Relaxed structures from a DFT study of interstitial H near the interface of SiO2 on Si0.75Ge0.25(110) strained to Si

They can include metastable forms and reference structures, such as a clean host or a free molecule. Learned potentials proposed many of the starting structures, and made any amorphous part.

A periodic cell (Ge24H7O73Si128, charge -1), relaxed in r2SCAN:
232
Lattice="10.8886 0 0 0 11.5491 0 -0.1192 0.8476 31.2664" pbc="T T T"
Si 1.542 0.335 0.605
Si 7.957 2.145 0.638
Si 1.504 4.124 0.563
Si 2.848 6.063 0.676
Si 7.983 6.073 0.65
Si 1.433 7.917 0.699
Si 2.742 9.875 0.706
Si 8.055 9.899 0.739
Si 6.656 0.197 0.831
Si 2.912 2.235 0.76
Si 6.711 4.125 0.848
Si 6.709 8.011 0.845
Si 0.071 0.375 2.48
Si 9.525 2.236 2.456
Si 0.008 4.175 2.456
Si 9.535 6.107 2.467
Ge 10.81 8.14 2.573
Si 9.311 10.266 2.624
Si 4.032 6.054 2.705
Si 3.998 9.917 2.698
H 8.328 11.605 2.695
Si 5.378 0.243 2.775
Si 4.065 2.174 2.776
Ge 5.41 4.128 2.811
Ge 5.402 8.001 2.803
Si 1.256 0.28 4.532
Si 8.17 2.189 4.453
Si 1.294 4.18 4.474
Si 8.21 6.041 4.48
Si 6.794 0.286 4.623
Ge 2.623 2.214 4.635
Si 2.666 6.073 4.596
Si 1.277 7.956 4.565
Ge 2.645 9.898 4.636
Si 6.869 4.126 4.66
Si 6.813 7.918 4.696
Ge 8.148 9.872 4.673
Si 10.847 0.247 6.494
Ge 9.468 2.179 6.471
Ge -0.012 4.155 6.484
Si 4.071 6.04 6.507
Si 9.504 6.093 6.455
Si -0.01 7.979 6.536
Si 5.451 0.271 6.556
Ge 4.072 2.219 6.593
Si 5.47 4.151 6.554
Si 5.419 7.965 6.582
Si 4.082 9.905 6.561
Si 9.521 9.879 6.602
Ge 8.127 6.065 8.415
Ge 1.341 0.268 8.46
Si 6.787 0.27 8.484
Si 2.695 2.224 8.53
Si 8.128 2.191 8.461
Si 1.327 4.108 8.481
Si 6.777 4.104 8.488
Ge 2.712 6.045 8.476
Si 1.337 7.994 8.472
Si 6.751 8.008 8.525
Si 2.736 9.874 8.496
Si 8.148 9.903 8.509
Si 9.485 2.188 10.391
Si -0.017 4.088 10.41
Si 4.077 6.085 10.427
Ge 9.54 6.065 10.395
Si 0.016 8.021 10.428
Si 9.511 9.903 10.424
Si -0.034 11.822 10.432
Ge 5.408 11.817 10.443
Si 4.01 2.203 10.462
Ge 5.418 4.125 10.455
Si 5.43 7.988 10.478
Si 4.035 9.865 10.465
Si 8.132 2.192 12.321
Si 2.68 2.189 12.395
Si 1.317 4.102 12.351
Si 6.781 4.095 12.411
Ge 2.677 6.065 12.35
Ge 8.135 6.054 12.384
Si 1.306 8.021 12.405
Si 6.742 7.993 12.437
Si 2.708 9.901 12.416
Ge 8.161 9.9 12.395
Si 1.344 11.807 12.355
Si 6.773 11.835 12.403
Si 4.055 2.172 14.307
Ge 9.519 2.217 14.254
Si 5.425 4.073 14.332
Si 0.008 4.152 14.299
Ge 4.097 6.066 14.332
Si 9.528 6.064 14.311
Ge 0.017 11.782 14.347
Si 5.419 11.826 14.326
Si -0.028 7.981 14.355
Si 5.425 8.033 14.396
Si 4.03 9.921 14.39
Si 9.485 9.866 14.382
Si 1.454 4.099 16.16
Ge 8.079 6.054 16.206
Si 2.777 2.167 16.267
Ge 8.201 2.194 16.275
Si 6.738 4.092 16.27
Si 2.728 6.035 16.268
Si 8.079 9.909 16.269
Si 1.351 11.849 16.338
Si 6.755 11.828 16.26
Ge 1.306 7.972 16.366
Si 6.691 8.019 16.391
Si 2.712 9.923 16.381
Si 0.188 4.194 18.078
Si 9.516 5.94 18.064
Si 4.111 2.179 18.22
Si 9.663 2.326 18.186
Si 5.44 4.11 18.239
Si 4.032 5.992 18.207
Si 9.41 9.97 18.177
Si 5.455 11.798 18.217
Si 10.667 7.974 18.257
Si -0.035 11.812 18.265
Si 5.291 7.945 18.368
Si 4.004 9.974 18.384
H 3.192 2.169 19.398
O 8.628 2.753 19.402
O 8.603 5.506 19.376
O 1.043 4.339 19.501
O 6.438 11.737 19.542
O 6.383 4.109 19.602
O 3.098 5.997 19.566
O 8.531 10.104 19.574
O 0.855 11.586 19.635
O 6.107 7.674 19.799
O 3.129 10.274 19.765
Si 7.96 4.129 19.947
Si 1.911 5.344 20.436
Si 0.278 7.928 20.538
Si 7.428 10.864 20.471
Si 1.775 10.652 20.588
O 1.009 6.552 21.022
O 1.079 9.258 21.013
H 9.844 7.965 21.19
Si 6.113 8.191 21.327
O 6.647 9.72 21.31
O 8.253 4.129 21.511
O 8.092 11.899 21.52
O 2.515 4.52 21.676
O 4.63 8.216 21.994
O 1.976 11.473 21.955
O 6.993 7.213 22.297
O 3.115 2.111 22.593
O 4.97 3.994 22.583
Si 3.373 3.701 22.744
Si 7.713 0.842 23.014
O 6.624 2.026 23.015
Si 8.733 4.606 22.958
O 9.196 6.165 23.014
Si 2.101 0.988 23.163
O 9.98 3.721 23.446
Si 8.113 7.282 23.487
O 0.724 1.699 23.639
Si 6.097 3.425 23.616
Si 4.449 8.339 23.602
O 8.425 8.878 23.641
O 9.049 1.277 23.783
O 7.02 11.172 23.784
O 7.384 4.383 23.85
O 3.212 9.287 23.974
Si 10.226 2.298 24.186
O 4.122 6.865 24.21
O 5.829 8.925 24.232
O 2.945 4.071 24.27
Si 7.235 9.715 24.402
O 2.699 11.781 24.467
O 0.792 10.086 24.816
H 0.352 9.242 24.937
Si 2.39 10.27 24.972
O 5.344 3.273 25.051
O 7.846 6.869 25.05
Si 3.898 3.807 25.567
Si 3.616 6.704 25.748
O 10.139 2.554 25.788
O 2.012 6.956 25.844
O 7.606 9.916 25.959
O 10.303 7.2 26.132
O 9.106 4.91 26.334
O 4.016 5.242 26.315
Si 8.828 6.504 26.296
O 3.25 2.693 26.516
O 2.863 10.019 26.503
H 6.718 12.258 26.487
O 4.381 7.856 26.569
Si 0.821 7.043 26.936
Si 9.472 3.458 26.96
Si 6.786 10.886 26.988
O 5.309 10.293 27.148
Si 4.08 9.281 27.279
O 8.128 2.82 27.606
O 8.141 7.061 27.64
O 1.37 1.32 27.786
O 0.86 5.753 27.874
O 1.072 8.297 27.907
Si 2.642 2.295 27.951
O 10.473 3.588 28.226
O 7.496 10.841 28.434
O 9.873 12.021 28.544
O 9.733 9.414 28.642
O 2.172 3.648 28.708
O 3.737 1.512 28.846
Si 0.787 4.473 28.838
O 3.872 8.9 28.836
O 7.391 4.968 28.902
O 5.931 2.859 29.05
Si 7.457 3.369 28.983
Si 7.429 6.565 29.002
Si 0.547 12.128 28.963
O 5.918 7.153 29.075
Si 0.395 9.184 29.064
O 1.138 10.625 29.114
Si 8.962 10.776 29.065
Si 4.799 2.108 29.916
Si 4.755 7.983 29.852
O 8.314 2.926 30.293
O 8.32 6.991 30.296
O 0.673 1.337 30.387
O 0.551 4.887 30.378
O 0.482 8.536 30.534
O 3.751 6.974 30.623
O 8.896 10.812 30.666
O 5.492 0.95 30.787
H 3.578 10.73 30.842
O 4.003 3.128 30.886
O 5.487 8.98 30.881
H 5.618 5.042 30.996

A periodic cell (Ge24H7O73Si128, charge -1), relaxed in r2SCAN:
232
Lattice="10.8886 0 0 0 11.5491 0 -0.1192 0.8476 31.2664" pbc="T T T"
Si 1.594 0.374 0.557
Si 7.929 2.133 0.626
Si 1.476 4.076 0.569
Si 7.958 6.067 0.638
Si 1.462 7.904 0.649
Si 2.955 2.238 0.72
Si 2.827 6.007 0.68
Si 2.735 9.88 0.707
Si 6.615 0.201 0.848
Si 6.693 4.119 0.842
Si 6.646 7.986 0.817
Si 7.982 9.865 0.761
Si 9.482 2.246 2.441
Si 0.372 0.771 2.498
Si -0.005 4.12 2.455
Si 9.483 6.025 2.471
H 10.183 10.921 2.49
Ge 0.021 7.909 2.573
Si 9.299 9.637 2.64
Si 4.018 6.03 2.705
Si 3.986 9.897 2.699
Si 5.349 0.241 2.788
Si 4.037 2.17 2.769
Ge 5.403 4.105 2.812
Ge 5.381 7.979 2.806
Si 8.167 2.171 4.455
Si 1.281 4.139 4.475
Si 8.191 6.034 4.5
Si 1.283 0.289 4.57
Si 6.779 0.279 4.621
Si 2.655 6.029 4.604
Si 1.297 7.936 4.611
Ge 2.644 9.892 4.642
Ge 2.648 2.208 4.656
Si 6.865 4.112 4.659
Si 6.776 7.897 4.708
Ge 8.111 9.849 4.664
Si 10.852 0.237 6.504
Ge 9.473 2.169 6.477
Ge -0.007 4.149 6.491
Si 4.064 6.025 6.508
Si 9.496 6.077 6.464
Si 5.464 0.26 6.573
Ge 4.108 2.231 6.614
Si 5.499 4.156 6.567
Si 5.406 7.951 6.603
Si 10.862 7.969 6.551
Si 4.09 9.901 6.571
Si 9.518 9.881 6.585
Ge 8.137 6.065 8.433
Ge 1.346 0.273 8.467
Si 6.802 0.267 8.492
Si 2.712 2.22 8.541
Si 8.133 2.191 8.47
Si 1.333 4.096 8.484
Si 6.795 4.111 8.497
Ge 2.707 6.036 8.476
Si 1.343 7.995 8.476
Si 6.756 8.007 8.532
Si 2.737 9.878 8.5
Si 8.152 9.897 8.504
Si 9.494 2.19 10.394
Si -0.003 4.082 10.416
Si 4.082 6.085 10.427
Ge 9.562 6.067 10.405
Si 0.032 8.024 10.437
Si 9.527 9.903 10.415
Si -0.024 11.827 10.438
Ge 5.415 11.817 10.446
Si 4.017 2.201 10.469
Ge 5.425 4.124 10.457
Si 5.435 7.988 10.481
Si 4.042 9.865 10.466
Si 8.14 2.196 12.322
Si 2.692 2.192 12.402
Si 1.33 4.106 12.356
Si 6.79 4.101 12.413
Ge 2.687 6.069 12.355
Ge 8.146 6.057 12.387
Si 1.321 8.027 12.409
Si 6.751 7.994 12.435
Si 2.72 9.906 12.418
Ge 8.17 9.902 12.386
Si 1.355 11.811 12.356
Si 6.783 11.838 12.402
Si 4.066 2.18 14.315
Ge 9.53 2.223 14.255
Si 5.438 4.08 14.334
Si 0.02 4.157 14.301
Ge 4.112 6.073 14.333
Si 9.541 6.069 14.311
Ge 0.028 11.786 14.348
Si 5.43 11.834 14.328
Si -0.018 7.987 14.355
Si 5.438 8.04 14.397
Si 4.044 9.928 14.39
Si 9.496 9.872 14.375
Si 1.467 4.104 16.16
Ge 8.092 6.06 16.205
Si 2.787 2.172 16.273
Ge 8.213 2.199 16.278
Si 6.752 4.097 16.27
Si 2.739 6.04 16.268
Si 8.092 9.914 16.266
Si 6.767 11.833 16.26
Si 1.361 11.854 16.341
Ge 1.318 7.979 16.364
Si 6.704 8.025 16.392
Si 2.722 9.93 16.379
Si 0.2 4.198 18.076
Si 9.529 5.944 18.062
Si 4.123 2.184 18.223
Si 9.675 2.331 18.187
Si 5.452 4.113 18.236
Si 4.042 5.994 18.206
Si 9.42 9.973 18.177
Si 5.464 11.802 18.217
Si 10.678 7.978 18.255
Si -0.026 11.816 18.267
Si 5.301 7.948 18.365
Si 4.014 9.977 18.38
H 3.211 2.174 19.408
O 8.642 2.759 19.406
O 8.616 5.512 19.376
O 1.053 4.341 19.501
O 6.445 11.741 19.546
O 6.394 4.115 19.602
O 3.114 5.994 19.57
O 8.533 10.102 19.571
O 0.863 11.588 19.64
O 6.11 7.677 19.802
O 3.138 10.272 19.763
Si 7.972 4.136 19.945
Si 1.922 5.344 20.436
Si 0.288 7.928 20.535
Si 7.433 10.863 20.47
Si 1.786 10.649 20.585
O 1.022 6.552 21.022
O 1.088 9.257 21.015
H 9.856 7.963 21.193
Si 6.11 8.197 21.327
O 6.65 9.723 21.315
O 8.261 4.141 21.511
O 8.099 11.89 21.526
O 2.52 4.518 21.678
O 4.625 8.226 21.992
O 1.991 11.465 21.956
O 6.983 7.221 22.305
O 3.131 2.105 22.59
O 4.976 3.996 22.587
Si 3.38 3.696 22.742
Si 7.718 0.839 23.016
O 6.625 2.021 23.01
Si 8.738 4.611 22.958
O 9.189 6.174 23.029
Si 2.112 0.986 23.156
O 9.992 3.731 23.443
Si 8.097 7.283 23.498
O 0.734 1.701 23.621
Si 6.103 3.42 23.614
Si 4.434 8.342 23.599
O 8.409 8.877 23.678
O 9.055 1.287 23.777
O 7.032 11.179 23.805
O 7.392 4.374 23.851
O 3.188 9.281 23.97
Si 10.239 2.303 24.171
O 4.106 6.863 24.197
O 5.805 8.941 24.241
O 2.948 4.055 24.271
Si 7.216 9.72 24.427
O 2.7 11.783 24.47
O 0.782 10.098 24.83
H 0.349 9.244 24.878
Si 2.384 10.271 24.971
O 5.352 3.268 25.051
O 7.811 6.854 25.055
Si 3.905 3.797 25.565
Si 3.604 6.695 25.736
O 10.161 2.551 25.776
O 1.999 6.947 25.847
O 7.56 9.918 25.993
O 10.28 7.171 26.115
O 9.083 4.888 26.321
O 4.012 5.237 26.307
Si 8.803 6.482 26.288
O 3.267 2.683 26.524
O 4.376 7.847 26.549
O 2.867 10.018 26.5
H 6.629 12.243 26.512
Si 9.48 3.446 26.943
Si 0.796 7.043 26.925
Si 6.745 10.881 27.031
Si 4.053 9.25 27.292
O 5.293 10.251 27.259
O 8.149 2.787 27.594
O 8.123 7.034 27.639
O 1.363 1.325 27.776
O 0.85 5.78 27.901
O 1.009 8.328 27.863
Si 2.639 2.297 27.951
O 10.477 3.594 28.209
O 7.478 10.884 28.469
O 9.858 12.036 28.564
O 2.17 3.658 28.696
O 9.688 9.436 28.701
Si 0.783 4.477 28.834
O 3.792 8.808 28.828
O 3.714 1.509 28.868
O 7.38 4.929 28.894
O 5.954 2.787 29.01
Si 7.467 3.33 28.967
Si 7.404 6.528 28.993
Si 0.365 9.196 29.05
Si 0.538 12.138 28.954
O 5.885 7.102 29.063
O 1.118 10.63 29.104
Si 8.937 10.813 29.113
Si 4.699 7.904 29.835
Si 4.809 2.097 29.907
O 8.309 2.894 30.292
O 8.292 6.967 30.284
O 0.67 1.349 30.374
O 0.533 4.862 30.379
O 0.491 8.523 30.508
O 3.709 6.882 30.61
O 8.864 10.877 30.72
O 5.476 0.925 30.795
H 3.574 10.713 30.844
O 4.076 3.169 30.869
O 5.401 8.909 30.875
H 5.617 5.051 30.98

A periodic cell (Ge24H7O73Si128, net moment 1 μB), relaxed in r2SCAN:
232
Lattice="10.8886 0 0 0 11.5491 0 -0.1192 0.8476 31.2664" pbc="T T T"
Si 1.602 0.385 0.548
Si 7.943 2.145 0.612
Si 1.488 4.093 0.551
Si 7.967 6.075 0.622
Si 1.465 7.912 0.632
Si 2.965 2.255 0.72
Si 2.84 6.023 0.668
Si 2.738 9.889 0.693
Si 7.989 9.879 0.747
Si 6.624 0.214 0.846
Si 6.702 4.127 0.83
Si 6.654 7.995 0.807
Si 9.487 2.247 2.442
Si 0.308 0.682 2.487
Si 0.012 4.126 2.455
Si 9.488 6.016 2.461
H 10.212 10.879 2.45
Ge 0.036 7.894 2.567
Si 9.287 9.594 2.635
Si 4.024 6.041 2.698
Si 3.991 9.905 2.686
Si 5.35 0.248 2.781
Si 4.051 2.184 2.771
Ge 5.413 4.121 2.802
Ge 5.389 7.989 2.795
Si 8.168 2.179 4.461
Si 1.285 4.155 4.484
Si 8.197 6.036 4.494
Si 1.29 0.3 4.574
Si 6.78 0.284 4.616
Si 2.666 6.042 4.597
Si 1.302 7.943 4.612
Ge 2.65 9.899 4.629
Ge 2.655 2.225 4.658
Si 6.862 4.118 4.655
Si 6.779 7.904 4.7
Ge 8.118 9.859 4.665
Si 10.849 0.246 6.505
Ge 9.468 2.171 6.479
Ge -0.014 4.148 6.493
Si 4.064 6.024 6.511
Si 9.495 6.08 6.464
Si 5.46 0.255 6.566
Ge 4.102 2.22 6.61
Si 5.489 4.15 6.562
Si -0.024 7.97 6.551
Si 5.405 7.95 6.596
Si 4.082 9.896 6.564
Si 9.52 9.881 6.586
Ge 8.132 6.063 8.43
Ge 1.343 0.264 8.469
Si 6.795 0.262 8.492
Si 2.705 2.216 8.536
Si 8.127 2.187 8.469
Si 1.329 4.096 8.486
Si 6.786 4.106 8.499
Ge 2.707 6.036 8.48
Si 1.339 7.99 8.479
Si 6.749 8.001 8.529
Si 2.736 9.871 8.5
Si 8.149 9.894 8.502
Si 9.487 2.183 10.396
Si -0.013 4.079 10.416
Si 4.077 6.08 10.431
Ge 9.55 6.061 10.405
Si 0.022 8.016 10.436
Si 9.516 9.895 10.418
Si -0.033 11.817 10.438
Ge 5.408 11.811 10.446
Si 4.013 2.197 10.469
Ge 5.419 4.12 10.46
Si 5.43 7.983 10.481
Si 4.036 9.86 10.468
Si 8.133 2.188 12.325
Si 2.683 2.184 12.4
Si 1.321 4.097 12.356
Si 6.783 4.091 12.415
Ge 8.137 6.049 12.388
Ge 2.68 6.06 12.356
Si 1.313 8.017 12.411
Si 6.745 7.988 12.438
Si 2.711 9.898 12.419
Ge 8.163 9.895 12.39
Si 1.347 11.803 12.36
Si 6.777 11.83 12.404
Si 4.059 2.168 14.31
Ge 9.521 2.214 14.258
Si 0.011 4.148 14.301
Si 5.428 4.069 14.335
Ge 4.102 6.063 14.335
Si 9.532 6.06 14.312
Ge 0.018 11.778 14.35
Si 5.422 11.823 14.327
Si -0.025 7.977 14.358
Si 5.429 8.03 14.398
Si 4.035 9.917 14.391
Si 9.488 9.863 14.378
Si 1.458 4.096 16.161
Ge 8.083 6.051 16.204
Si 2.779 2.164 16.268
Ge 8.204 2.191 16.279
Si 6.742 4.088 16.273
Si 2.73 6.032 16.269
Si 8.084 9.906 16.266
Si 1.353 11.845 16.34
Si 6.759 11.824 16.259
Ge 1.309 7.97 16.367
Si 6.697 8.015 16.39
Si 2.714 9.92 16.379
Si 0.192 4.192 18.08
Si 9.521 5.939 18.061
Si 4.114 2.176 18.221
Si 9.668 2.325 18.191
Si 5.441 4.106 18.242
Si 4.035 5.989 18.208
Si 9.413 9.966 18.177
Si 5.457 11.796 18.217
Si 10.67 7.972 18.258
Si -0.032 11.809 18.269
Si 5.295 7.942 18.366
Si 4.009 9.97 18.38
H 3.191 2.163 19.397
O 8.63 2.754 19.402
O 8.599 5.507 19.365
O 1.049 4.337 19.499
O 6.443 11.74 19.539
O 6.384 4.106 19.604
O 3.099 5.998 19.564
O 8.527 10.099 19.567
O 0.861 11.581 19.635
O 6.109 7.676 19.798
O 3.131 10.262 19.759
Si 7.962 4.131 19.945
Si 1.915 5.342 20.437
Si 0.281 7.924 20.54
Si 7.43 10.864 20.469
Si 1.782 10.644 20.586
O 1.01 6.547 21.023
O 1.082 9.254 21.016
H 9.845 7.962 21.188
Si 6.11 8.197 21.324
O 6.645 9.724 21.311
O 8.263 4.142 21.507
O 8.099 11.893 21.52
O 2.522 4.518 21.675
O 4.625 8.223 21.988
O 1.993 11.464 21.952
O 6.987 7.222 22.298
O 3.134 2.106 22.583
O 4.978 3.999 22.584
Si 3.383 3.697 22.738
Si 7.72 0.843 23.011
O 6.63 2.026 23.006
Si 8.742 4.613 22.954
O 9.194 6.177 23.023
Si 2.115 0.987 23.152
O 9.995 3.733 23.438
Si 8.101 7.287 23.49
O 0.737 1.702 23.616
Si 6.107 3.424 23.61
Si 4.438 8.343 23.595
O 8.412 8.88 23.671
O 9.058 1.287 23.773
O 7.396 4.379 23.848
O 7.032 11.182 23.799
O 3.191 9.28 23.968
Si 10.242 2.303 24.163
O 4.114 6.865 24.197
O 5.808 8.942 24.237
O 2.951 4.055 24.269
Si 7.219 9.723 24.42
O 2.705 11.786 24.466
H 0.359 9.24 24.834
O 0.785 10.1 24.829
O 5.359 3.273 25.049
O 7.816 6.859 25.048
Si 2.387 10.274 24.965
Si 3.912 3.803 25.559
Si 3.612 6.698 25.734
O 10.167 2.553 25.77
O 2.007 6.954 25.846
O 7.563 9.924 25.988
O 10.287 7.178 26.11
O 9.09 4.896 26.317
O 4.015 5.24 26.307
Si 8.811 6.488 26.276
O 3.277 2.691 26.526
O 2.87 10.023 26.496
H 6.627 12.252 26.502
O 4.382 7.85 26.553
Si 9.486 3.451 26.932
Si 0.802 7.053 26.918
Si 6.747 10.89 27.02
Si 4.057 9.257 27.284
O 5.298 10.258 27.26
O 8.153 2.796 27.588
O 8.133 7.042 27.63
O 1.371 1.334 27.778
Si 2.646 2.307 27.948
O 0.856 5.794 27.903
O 1.012 8.339 27.86
O 10.481 3.6 28.203
O 7.48 10.902 28.462
O 9.864 12.052 28.563
O 2.175 3.664 28.704
O 9.689 9.449 28.698
Si 0.786 4.486 28.824
O 3.797 8.819 28.826
O 3.717 1.518 28.873
O 7.394 4.939 28.906
O 5.959 2.805 29.015
Si 7.475 3.34 28.957
Si 7.417 6.539 28.982
Si 0.366 9.206 29.04
Si 0.543 12.149 28.951
O 5.898 7.112 29.064
O 1.118 10.641 29.116
Si 8.939 10.828 29.1
Si 4.71 7.918 29.823
Si 4.817 2.103 29.902
O 8.317 2.896 30.284
O 8.305 6.982 30.277
O 0.675 1.365 30.374
O 0.534 4.867 30.376
O 0.489 8.529 30.502
O 3.727 6.895 30.61
O 8.869 10.896 30.712
O 5.491 0.936 30.793
H 3.572 10.725 30.827
O 4.084 3.166 30.879
O 5.411 8.924 30.869
H 5.621 5.05 30.973

A periodic cell (Ge24H7O73Si128, charge +1), relaxed in r2SCAN:
232
Lattice="10.8886 0 0 0 11.5491 0 -0.1192 0.8476 31.2664" pbc="T T T"
Si 1.503 4.104 0.522
Si 6.875 0.182 0.553
Si 1.48 0.32 0.598
Si 7.987 2.24 0.58
Si 7.964 6.067 0.612
Si 1.456 7.895 0.627
Si 2.886 2.201 0.74
Si 2.864 6.04 0.662
Si 8.175 9.818 0.731
Si 2.712 9.883 0.68
Si 6.652 4.144 0.819
Si 6.693 8.016 0.834
H 6.335 0.055 2.016
Si 0.021 4.125 2.446
Si 0.003 0.306 2.492
Si 9.494 2.205 2.45
Si 9.485 6.023 2.455
Ge 0.013 7.947 2.557
Si 9.541 9.929 2.617
Si 4.016 6.054 2.703
Si 3.938 9.854 2.691
Si 4.011 2.238 2.767
Ge 5.412 4.143 2.816
Ge 5.404 7.99 2.803
Si 5.148 0.245 3.066
Si 1.223 0.269 4.54
Si 8.147 2.2 4.464
Si 1.276 4.16 4.489
Si 8.201 6.043 4.493
Si 2.665 6.043 4.603
Si 1.279 7.928 4.611
Ge 8.17 9.897 4.6
Si 6.782 0.292 4.721
Ge 2.603 2.194 4.663
Si 6.85 4.134 4.671
Si 6.817 7.939 4.686
Ge 2.617 9.892 4.66
Si 10.843 0.243 6.514
Ge 9.457 2.166 6.483
Ge 10.862 4.146 6.499
Si 4.068 6.042 6.512
Si 9.487 6.083 6.472
Si 5.434 0.256 6.637
Ge 4.066 2.214 6.612
Si 5.462 4.147 6.567
Si 5.424 7.968 6.583
Si 10.851 7.975 6.557
Si 4.068 9.892 6.582
Si 9.503 9.889 6.581
Ge 8.117 6.058 8.433
Ge 1.334 0.266 8.48
Si 6.789 0.263 8.539
Si 2.687 2.221 8.548
Si 8.117 2.19 8.478
Si 1.322 4.107 8.491
Si 6.765 4.101 8.505
Ge 2.706 6.048 8.482
Si 1.324 7.992 8.487
Si 6.742 8.002 8.535
Si 2.723 9.87 8.517
Si 8.14 9.894 8.506
Si 9.483 2.187 10.403
Si -0.021 4.087 10.422
Si 4.068 6.083 10.439
Ge 9.533 6.061 10.412
Si 0.009 8.015 10.444
Si 9.508 9.897 10.423
Si 10.845 11.819 10.448
Si 4.004 2.202 10.479
Ge 5.408 4.124 10.471
Si 5.422 7.984 10.488
Si 4.028 9.86 10.482
Ge 5.395 11.813 10.48
Si 8.128 2.192 12.334
Si 2.671 2.187 12.408
Si 1.313 4.102 12.363
Si 6.776 4.093 12.425
Ge 2.671 6.063 12.364
Ge 8.127 6.052 12.399
Si 1.303 8.017 12.419
Si 6.738 7.992 12.444
Si 2.7 9.899 12.43
Ge 8.156 9.897 12.396
Si 1.338 11.805 12.369
Si 6.773 11.834 12.426
Si 4.052 2.172 14.317
Ge 9.516 2.218 14.266
Si 5.421 4.072 14.344
Si 0.004 4.152 14.309
Ge 4.097 6.066 14.341
Si 9.526 6.063 14.32
Si 5.414 11.826 14.343
Si -0.033 7.98 14.367
Si 5.422 8.033 14.403
Si 4.027 9.92 14.4
Si 9.483 9.866 14.382
Ge 0.011 11.782 14.358
Si 1.453 4.1 16.168
Ge 8.077 6.054 16.212
Si 2.772 2.168 16.274
Ge 8.199 2.196 16.286
Si 6.736 4.092 16.281
Si 2.724 6.036 16.273
Si 8.078 9.91 16.268
Si 1.348 11.849 16.346
Si 6.754 11.829 16.271
Ge 1.304 7.973 16.375
Si 6.694 8.019 16.393
Si 2.707 9.923 16.386
Si 0.189 4.197 18.089
Si 9.517 5.943 18.071
Si 4.106 2.18 18.228
Si 9.665 2.329 18.198
Si 4.032 5.997 18.212
Si 9.41 9.969 18.178
Si 5.45 11.801 18.227
Si 5.433 4.11 18.251
Si 10.666 7.976 18.266
Si -0.037 11.812 18.276
Si 5.293 7.948 18.369
Si 4.005 9.973 18.386
H 3.178 2.167 19.399
O 8.621 2.756 19.402
O 8.591 5.51 19.371
O 1.049 4.343 19.505
O 6.435 11.744 19.548
O 6.377 4.11 19.611
O 3.09 6.016 19.562
O 8.518 10.101 19.563
O 0.857 11.583 19.639
O 6.113 7.684 19.796
O 3.126 10.261 19.762
Si 7.956 4.133 19.951
Si 1.915 5.351 20.442
Si 0.28 7.931 20.549
Si 7.428 10.868 20.471
Si 1.78 10.649 20.592
O 1.007 6.552 21.032
O 1.078 9.26 21.029
H 9.841 7.969 21.192
Si 6.119 8.2 21.324
O 6.65 9.729 21.318
O 8.263 4.139 21.512
O 8.105 11.896 21.517
O 2.536 4.53 21.673
O 4.636 8.226 21.994
O 1.999 11.474 21.953
O 6.997 7.225 22.296
O 3.148 2.118 22.583
O 4.994 4.01 22.589
Si 3.398 3.709 22.736
Si 7.734 0.851 23.007
O 6.642 2.032 23.007
Si 8.752 4.616 22.954
O 9.207 6.178 23.016
Si 2.131 0.998 23.151
O 10.01 3.742 23.439
Si 8.12 7.293 23.478
O 0.757 1.713 23.628
Si 6.122 3.43 23.612
Si 4.465 8.35 23.6
O 8.435 8.887 23.651
O 9.077 1.294 23.761
O 7.055 11.194 23.811
O 7.412 4.382 23.859
O 3.21 9.274 23.981
Si 10.255 2.31 24.157
O 4.17 6.871 24.215
O 5.832 8.955 24.243
O 2.966 4.071 24.267
Si 7.248 9.728 24.41
O 2.728 11.794 24.461
H 0.396 9.239 24.717
O 0.804 10.099 24.836
O 7.848 6.876 25.045
Si 2.405 10.284 24.959
O 5.37 3.27 25.053
Si 3.925 3.809 25.554
Si 3.64 6.696 25.736
O 10.163 2.557 25.768
O 2.029 6.927 25.801
O 7.609 9.912 25.979
O 10.318 7.194 26.126
O 9.114 4.917 26.332
O 4.041 5.239 26.317
Si 8.839 6.51 26.272
O 3.273 2.699 26.519
O 2.882 10.053 26.499
O 4.363 7.851 26.596
H 6.735 12.252 26.567
Si 9.493 3.462 26.924
Si 0.849 7.027 26.894
Si 6.796 10.863 27.02
O 5.324 10.275 27.21
Si 4.071 9.287 27.279
O 8.143 2.832 27.585
O 8.155 7.066 27.626
O 1.38 1.31 27.78
Si 2.653 2.286 27.932
O 0.897 5.747 27.857
O 1.133 8.278 27.87
O 10.487 3.581 28.203
O 7.51 10.79 28.482
O 9.875 11.99 28.538
O 9.773 9.371 28.586
O 2.182 3.621 28.732
O 3.748 1.488 28.834
Si 0.802 4.464 28.806
O 3.841 8.918 28.848
Si 7.473 3.395 28.942
O 7.31 4.983 28.876
Si 0.55 12.112 28.941
Si 7.418 6.579 28.964
Si 0.437 9.16 29.007
Si 9 10.715 29.039
O 5.982 2.799 29.097
O 5.926 7.202 29.072
O 1.151 10.613 29.115
Si 4.753 8.017 29.837
Si 4.803 2.069 29.898
O 8.376 3.019 30.259
O 8.313 6.971 30.277
O 0.65 1.322 30.376
O 0.549 4.881 30.354
O 0.506 8.503 30.485
O 3.786 6.987 30.64
O 9.008 10.705 30.662
O 5.501 0.886 30.788
H 3.561 10.751 30.829
O 4.018 3.045 30.916
O 5.485 9.022 30.876
H 5.562 5.03 30.968
